Relaxed point defects in Zn2Sn2SbP3 (C2)

Each is one defect in a periodic cell, named by the atoms that it adds and removes. Nearby atoms may have rearranged, and its site needn't be the most stable one. Unless it was free, the lattice is the bulk crystal's, which may come from another functional.

One interstitial Ga atom (GaP18Sb6Sn12Zn12, charge +3), loosely relaxed in r2SCAN+rVV10:
49
Lattice="3.886 -8.6753 5.1862 3.886 8.6753 5.1862 -5.1873 0 10.375" pbc="T T T"
P 1.229 -4.181 3.996
P 1.275 1.537 3.982
Zn -0.441 -0.018 4.483
Sb 3.892 4.176 5.28
Zn 1.808 -2.909 5.904
Zn 1.739 2.855 5.898
P 0.13 -1.296 6.402
Sn 4.454 -5.649 7.239
Sn 4.523 0.221 7.216
Sn 4.556 6.013 7.207
P 2.643 7.549 7.746
P 2.587 -4.077 7.786
P 2.576 1.728 7.788
Sn 0.74 6.004 8.149
Sn 0.665 -5.578 8.382
Sn 0.678 0.208 8.384
P -1.333 1.566 9.126
P -1.316 -4.244 9.222
P 5.068 -1.281 9.201
Zn 3.404 -2.899 9.643
Zn 3.528 2.803 9.617
Zn -3.042 0.048 9.708
Sb 1.338 -7.354 10.372
Sb 1.311 -1.558 10.396
Sb 1.279 4.323 10.36
Ga -0.68 5.986 11.035
Zn -0.809 -2.883 11.106
Zn 5.656 0.05 11.081
Zn -0.881 2.794 11.087
P 3.913 -4.262 11.511
P -2.526 -1.331 11.554
P 3.929 1.61 11.602
Sn 1.899 0.296 12.331
Sn 1.921 -5.576 12.385
Sn 2.121 6.002 12.493
P -0.036 7.396 12.945
P -0.021 -4.09 12.957
P -0.018 1.747 12.986
Sn -1.971 -5.56 13.523
Sn -1.935 0.194 13.512
Sn -2.045 5.954 13.743
P 2.576 -1.375 14.252
Zn 0.755 -2.914 14.809
Zn 0.823 2.907 14.852
Sb -1.303 -7.327 15.51
Sb -1.287 -1.52 15.567
Zn 3.067 0.113 16.256
P 1.323 -4.234 16.814
P 1.302 1.578 16.767

One interstitial Ga atom (GaP18Sb6Sn12Zn12, charge +1), loosely relaxed in r2SCAN+rVV10:
49
Lattice="3.886 -8.6753 5.1862 3.886 8.6753 5.1862 -5.1873 0 10.375" pbc="T T T"
P 1.27 -4.209 3.994
P 1.252 1.604 3.961
Zn -0.468 0.057 4.422
Sb 3.839 4.262 5.233
Zn 1.845 -2.893 5.893
Zn 1.725 2.888 5.907
P 0.199 -1.227 6.309
Sn 4.543 -5.565 7.186
Sn 4.497 0.227 7.233
Sn 4.543 6.007 7.247
P 2.592 -4.081 7.779
P 2.593 1.753 7.78
P 2.595 7.501 7.777
Sn 0.688 0.23 8.326
Sn 0.644 6.01 8.308
Sn 0.643 -5.567 8.369
P -1.355 -4.197 9.133
P -1.372 1.509 9.073
P 4.995 -1.237 9.243
Zn -3.092 -0.031 9.638
Zn 3.34 -2.894 9.667
Zn 3.457 2.892 9.654
Sb 1.343 4.265 10.323
Sb 1.288 -7.337 10.371
Sb 1.229 -1.547 10.356
Zn -0.839 2.785 10.942
Zn -0.87 -2.895 11.102
Zn 5.65 0.051 11.134
P 3.914 -4.21 11.564
P -2.565 -1.317 11.583
P 3.934 1.601 11.593
Sn 2.106 6.112 12.31
Sn 1.927 -5.567 12.366
Sn 1.982 0.184 12.371
P -0.001 -4.072 12.965
P -0.001 1.645 12.968
Ga 0.005 4.266 12.966
P 0.006 7.442 12.963
Sn -1.929 -5.567 13.569
Sn -1.985 0.183 13.56
Sn -2.094 6.108 13.614
P 2.562 -1.317 14.346
Zn 0.867 -2.894 14.828
Zn 0.834 2.778 14.996
Sb -1.292 -7.339 15.562
Sb -1.23 -1.548 15.575
Zn 3.089 -0.033 16.292
P 1.351 -4.195 16.795
P 1.367 1.507 16.865

One interstitial Ga atom (GaP18Sb6Sn12Zn12, charge -1), loosely relaxed in r2SCAN+rVV10:
49
Lattice="3.886 -8.6753 5.1862 3.886 8.6753 5.1862 -5.1873 0 10.375" pbc="T T T"
P 1.262 -4.287 4.05
P 1.297 1.461 4.065
Zn -0.531 -0.007 4.561
Sb 3.798 4.405 5.141
Sb 3.733 -7.495 5.156
Sb 3.799 -1.594 5.28
Zn 1.739 2.964 5.877
Zn 1.664 -3.221 6.161
P 0.056 -1.447 6.397
Sn 4.582 -5.911 7.175
Sn 4.514 0.237 7.29
Sn 4.518 5.99 7.302
P 3.501 -3.737 7.642
P 2.57 1.751 7.738
P 2.554 7.497 7.859
Sn 0.578 -5.109 8.096
Sn 0.704 0.135 8.266
Sn 0.61 5.99 8.399
P -1.197 1.548 9.097
P 5.032 -1.035 9.444
Zn -2.98 0.132 9.728
Zn 3.397 2.822 9.667
Zn 3.515 -2.826 9.775
Sb 1.269 -7.082 10.107
Sb 1.265 -1.598 10.348
Sb 1.385 4.316 10.411
Zn -0.944 -2.849 11.034
Zn -0.591 2.838 11.013
Zn 5.476 0.181 11.37
P 3.9 -4.205 11.64
P -2.587 -1.273 11.634
P 3.748 1.658 11.707
Sn 1.915 -5.623 12.353
Sn 1.885 0.154 12.408
Sn 1.854 6.069 12.479
P -0.079 -4.109 12.817
P -0.005 1.708 12.962
P 0.091 7.787 12.953
Sn -1.954 -5.616 13.55
Sn -1.868 0.188 13.588
Sn -1.901 6.548 13.826
P 2.489 -1.346 14.396
P 2.342 4.514 14.397
Zn 0.748 -2.95 14.649
Zn 0.677 2.935 14.86
P 1.197 -4.94 16.021
Zn 3.101 0.16 16.174
P 1.274 1.594 16.749
Ga 0.502 -3.156 17.273

One interstitial Ga atom (GaP18Sb6Sn12Zn12, atomic moments summing to 0.5 μB), relaxed in r2SCAN+rVV10:
49
Lattice="3.886 -8.6753 5.1862 3.886 8.6753 5.1862 -5.1873 0 10.375" pbc="T T T"
P 1.277 1.588 3.938
P 1.285 -4.222 3.984
Zn -0.439 0.049 4.41
Sb 3.791 4.34 5.145
Zn 1.965 -2.944 5.868
Zn 1.737 2.907 5.869
P 0.424 -1.188 6.235
Sn 4.557 -5.615 7.153
Sn -1.576 -2.405 7.166
Sn 4.52 5.986 7.227
Sn 4.463 0.251 7.254
P 2.589 -4.152 7.78
P 2.594 1.823 7.781
P 2.593 7.497 7.773
Sn 0.718 0.261 8.303
Sn 0.665 5.989 8.329
Sn 0.626 -5.622 8.403
P -1.357 -4.214 9.114
P -1.356 1.507 9.11
P 4.77 -1.208 9.311
Zn -3.08 -0.085 9.593
Zn 3.215 -2.947 9.695
Zn 3.452 2.907 9.691
Sb 1.295 -7.394 10.413
Sb 1.142 -1.534 10.364
Sb 1.405 4.348 10.41
Zn -0.763 2.825 10.974
Zn -0.918 -2.942 11.097
Zn 5.619 0.037 11.134
P 3.899 -4.224 11.575
P -2.586 -1.34 11.581
P 3.909 1.579 11.615
Sn 1.929 -5.597 12.39
Sn 1.944 0.167 12.392
P -0.003 -4.092 12.962
P -0.001 1.679 12.967
Ga 0.016 4.542 12.973
P 0.011 7.299 12.968
Sn -1.932 -5.597 13.547
Sn -1.95 0.168 13.538
P 2.578 -1.342 14.347
Zn 0.91 -2.943 14.828
Zn 0.769 2.797 14.967
Sb -1.303 -7.391 15.524
Sb -1.148 -1.536 15.563
Zn 3.077 -0.101 16.342
P 1.349 -4.206 16.815
P 1.354 1.492 16.837
Sn 1.592 -2.415 18.758

One interstitial Ga atom (GaP18Sb6Sn12Zn12, charge +2, atomic moments summing to 0.6 μB), relaxed in r2SCAN+rVV10:
49
Lattice="3.886 -8.6753 5.1862 3.886 8.6753 5.1862 -5.1873 0 10.375" pbc="T T T"
P 1.267 -4.175 3.983
P 1.249 1.514 4.001
Zn -0.459 -0.047 4.501
Sb 3.892 4.197 5.251
Zn 1.808 -2.909 5.913
Zn 1.752 2.86 5.891
P 0.116 -1.32 6.42
Sn 4.469 -5.67 7.247
Sn 4.525 0.216 7.21
Sn 4.558 6.012 7.204
P 2.592 -4.092 7.783
P 2.589 1.725 7.779
P 2.63 7.529 7.756
Sn 0.712 5.997 8.19
Sn 0.667 -5.585 8.368
Sn 0.676 0.219 8.375
P -1.333 1.572 9.143
P -1.313 -4.246 9.218
P 5.051 -1.281 9.205
Zn 3.38 -2.898 9.645
Zn 3.537 2.842 9.604
Zn -3.039 0.034 9.691
Sb 1.344 4.264 10.344
Sb 1.33 -7.349 10.371
Sb 1.295 -1.539 10.389
Ga -0.664 5.953 11.028
Zn -0.81 -2.876 11.106
Zn 5.648 0.041 11.091
Zn -0.862 2.843 11.089
P 3.92 -4.255 11.517
P -2.529 -1.32 11.563
P 3.941 1.614 11.579
Sn 1.925 0.292 12.33
Sn 1.935 -5.582 12.384
Sn 2.092 5.985 12.481
P -0.002 -4.09 12.952
P -0.016 1.74 12.973
P -0.033 7.421 12.963
Sn -1.949 -5.561 13.532
Sn -1.941 0.204 13.522
Sn -2.059 5.978 13.71
P 2.555 -1.335 14.279
Zn 0.751 -2.898 14.81
Zn 0.819 2.904 14.841
Sb -1.308 -7.344 15.516
Sb -1.298 -1.525 15.562
Zn 3.061 0.114 16.269
P 1.288 -4.221 16.814
P 1.304 1.59 16.772
